Relaxed surfaces of PrEu2O3 (P-3m1)

Miller indices refer to the conventional cell with roughly a = 3.5 Å, c = 8.7 Å. A slab's termination, or an adsorbate's site, needn't be the most stable one. Unless it was free, the lattice is the bulk crystal's, which may come from another functional.

A (10-12) slab (6 Eu, 9 O and 3 Pr atoms, net moment 41.7 μB), relaxed in RPBE:
18
Lattice="3.6173 0 0 0 10.9053 0 0 0 20.7312" pbc="T T F"
Eu 0 0.039 7.792
Eu 0 3.677 7.806
O 1.809 5.507 7.751
O 1.809 1.824 7.877
Pr 0 7.27 7.927
O 1.809 9.082 7.89
Eu 1.809 1.859 10.338
O 0 3.621 10.322
O 0 0.053 10.366
Pr 1.809 5.506 10.366
O 0 7.391 10.409
Eu 1.809 9.153 10.393
O 1.809 1.929 12.841
Pr 0 3.742 12.804
Eu 0 0.068 12.94
Eu 0 7.334 12.925
O 1.809 9.188 12.854
O 1.809 5.505 12.981

A (10-12) slab with C added as an adsorbate (1 C, 12 Eu, 18 O and 6 Pr atoms, net moment 83.4 μB), relaxed in RPBE with the first 24 atoms held:
37
Lattice="7.2346 0 0 0 10.9053 0 0 0 20.7312" pbc="T T F"
Eu 0 0.039 6.542
Eu 3.617 0.039 6.542
O 1.809 5.507 6.501
O 5.426 5.507 6.501
O 1.809 1.824 6.627
O 5.426 1.824 6.627
Eu 0 3.677 6.556
Eu 3.617 3.677 6.556
O 1.809 9.082 6.64
O 5.426 9.082 6.64
Pr 0 7.27 6.677
Pr 3.617 7.27 6.677
O 0 0.053 9.116
O 3.617 0.053 9.116
Eu 1.809 1.859 9.088
Eu 5.426 1.859 9.088
O 0 3.621 9.072
O 3.617 3.621 9.072
Pr 1.809 5.506 9.116
Pr 5.426 5.506 9.116
Eu 1.809 9.153 9.143
Eu 5.426 9.153 9.143
O 0 7.391 9.159
O 3.617 7.391 9.159
O 1.809 5.539 11.421
O 1.809 1.868 11.579
O 5.426 5.428 11.596
O 1.808 9.14 11.618
Eu 3.626 0.049 11.685
Eu 7.226 0.049 11.685
O 5.426 1.906 11.71
Pr 0.042 3.709 11.742
Pr 3.575 3.709 11.742
O 5.426 9.127 11.669
Eu 0.011 7.332 11.801
Eu 3.607 7.332 11.801
C 1.808 5.239 12.845

A (10-12) slab with O added as an adsorbate (12 Eu, 19 O and 6 Pr atoms, net moment 83.1 μB), relaxed in RPBE with the first 24 atoms held:
37
Lattice="7.2346 0 0 0 10.9053 0 0 0 20.7312" pbc="T T F"
Eu 0 0.039 6.542
Eu 3.617 0.039 6.542
O 1.809 5.507 6.501
O 5.426 5.507 6.501
O 1.809 1.824 6.627
O 5.426 1.824 6.627
Eu 0 3.677 6.556
Eu 3.617 3.677 6.556
O 1.809 9.082 6.64
O 5.426 9.082 6.64
Pr 0 7.27 6.677
Pr 3.617 7.27 6.677
O 0 0.053 9.116
O 3.617 0.053 9.116
Eu 1.809 1.859 9.088
Eu 5.426 1.859 9.088
O 0 3.621 9.072
O 3.617 3.621 9.072
Pr 1.809 5.506 9.116
Pr 5.426 5.506 9.116
Eu 1.809 9.153 9.143
Eu 5.426 9.153 9.143
O 0 7.391 9.159
O 3.617 7.391 9.159
O 1.747 1.667 11.423
O 1.749 5.727 11.49
O 1.803 9.15 11.614
O 5.388 9.161 11.616
Eu 3.589 0.042 11.675
Eu 7.2 0.04 11.656
O 5.43 1.915 11.707
O 5.453 5.461 11.719
Eu 3.592 7.359 11.672
Eu 7.197 7.358 11.664
Pr 3.647 3.693 11.896
Pr 0.274 3.684 12.001
O 2.002 3.672 13.386

A (10-12) slab (12 Eu, 18 O and 6 Pr atoms, net moment 83.3 μB), relaxed in RPBE with the first 24 atoms held:
36
Lattice="7.2346 0 0 0 10.9053 0 0 0 20.7312" pbc="T T F"
Eu 0 0.039 6.542
Eu 3.617 0.039 6.542
O 1.809 5.507 6.501
O 5.426 5.507 6.501
O 1.809 1.824 6.627
O 5.426 1.824 6.627
Eu 0 3.677 6.556
Eu 3.617 3.677 6.556
O 1.809 9.082 6.64
O 5.426 9.082 6.64
Pr 0 7.27 6.677
Pr 3.617 7.27 6.677
O 0 0.053 9.116
O 3.617 0.053 9.116
Eu 1.809 1.859 9.088
Eu 5.426 1.859 9.088
O 0 3.621 9.072
O 3.617 3.621 9.072
Pr 1.809 5.506 9.116
Pr 5.426 5.506 9.116
Eu 1.809 9.153 9.143
Eu 5.426 9.153 9.143
O 0 7.391 9.159
O 3.617 7.391 9.159
O 1.809 1.937 11.587
O 5.427 1.936 11.587
Pr -0.001 3.747 11.556
Pr 3.618 3.748 11.556
O 1.809 9.185 11.605
O 5.426 9.186 11.605
Eu 0 0.069 11.693
Eu 3.617 0.07 11.694
O 1.809 5.502 11.736
O 5.426 5.503 11.739
Eu 0 7.334 11.672
Eu 3.618 7.334 11.671

A (10-12) slab with N added as an adsorbate (12 Eu, 1 N, 18 O and 6 Pr atoms, net moment 83.2 μB), relaxed in RPBE with the first 24 atoms held:
37
Lattice="7.2346 0 0 0 10.9053 0 0 0 20.7312" pbc="T T F"
Eu 0 0.039 6.542
Eu 3.617 0.039 6.542
O 1.809 5.507 6.501
O 5.426 5.507 6.501
O 1.809 1.824 6.627
O 5.426 1.824 6.627
Eu 0 3.677 6.556
Eu 3.617 3.677 6.556
O 1.809 9.082 6.64
O 5.426 9.082 6.64
Pr 0 7.27 6.677
Pr 3.617 7.27 6.677
O 0 0.053 9.116
O 3.617 0.053 9.116
Eu 1.809 1.859 9.088
Eu 5.426 1.859 9.088
O 0 3.621 9.072
O 3.617 3.621 9.072
Pr 1.809 5.506 9.116
Pr 5.426 5.506 9.116
Eu 1.809 9.153 9.143
Eu 5.426 9.153 9.143
O 0 7.391 9.159
O 3.617 7.391 9.159
O 1.844 1.573 11.513
O 5.395 1.573 11.514
O 1.829 5.766 11.507
O 5.41 5.767 11.508
O 1.798 9.126 11.587
O 5.441 9.125 11.586
Eu 3.619 0.037 11.694
Eu 3.619 7.357 11.726
Eu 0.002 0.119 11.771
Eu 0.002 7.316 11.764
Pr 1.843 3.651 12.668
Pr 5.408 3.652 12.668
N 0.009 3.596 13.751
